Relaxed structures: Fm-3m PbS(100) on Fm-3m CsF(100)

1 cell of PbS(100) on 1 of CsF(100), with [01-1] along [011]; the film is strained by +0.1% and +0.1% in the plane and +0.2% along its normal. The learned potential PET-MAD placed the film on the substrate, for up to three pairs of terminations. DFT then relaxed up to 6 Å on each side of the interface, with the rest of the substrate held and the rest of the film rigid, and the same atoms of each slab alone.

The interface (7 Cs, 7 F, 8 Pb and 8 S atoms), relaxed in r2SCAN+rVV10:
30
Lattice="4.2077 0 0 0 4.2077 0 0 0 56" pbc="T T F"
Cs 4.205 0.002 7.03
F 2.099 2.104 7.141
F 4.207 0.008 9.974
Cs 2.111 2.112 10.044
Cs 0 0 13.033
F 2.104 2.104 13.033
F 0 0 16.008
Cs 2.104 2.104 16.008
Cs 0 0 18.983
F 2.104 2.104 18.983
F 0.009 4.179 21.932
Cs 2.113 2.077 21.992
Cs 0.008 4.188 24.931
F 2.112 2.082 25.131
Pb 2.13 2.017 28.149
S 0.061 4.033 28.284
S 2.153 1.962 30.988
Pb 0.044 4.075 31.084
Pb 2.15 1.962 34.114
S 0.046 4.066 34.114
S 2.15 1.962 37.092
Pb 0.046 4.066 37.092
Pb 2.15 1.962 40.07
S 0.046 4.066 40.07
S 2.15 1.962 43.048
Pb 0.046 4.066 43.048
Pb 2.152 1.962 46.157
S 0.051 4.064 46.2
S 2.154 1.963 48.931
Pb 0.049 4.061 48.973

The strained slab of Fm-3m PbS(100) alone (8 Pb and 8 S atoms), relaxed in r2SCAN+rVV10:
16
Lattice="4.2077 0 0 0 4.2077 0 0 0 34.56" pbc="T T F"
Pb 2.147 1.966 6.887
S 0.046 4.078 6.929
S 2.145 1.968 9.659
Pb 0.038 4.073 9.7
Pb 2.141 1.97 12.814
S 0.037 4.074 12.814
S 2.141 1.97 15.792
Pb 0.037 4.074 15.792
Pb 2.141 1.97 18.77
S 0.037 4.074 18.77
S 2.141 1.97 21.748
Pb 0.037 4.074 21.748
Pb 2.143 1.97 24.858
S 0.042 4.072 24.9
S 2.145 1.971 27.631
Pb 0.04 4.069 27.673
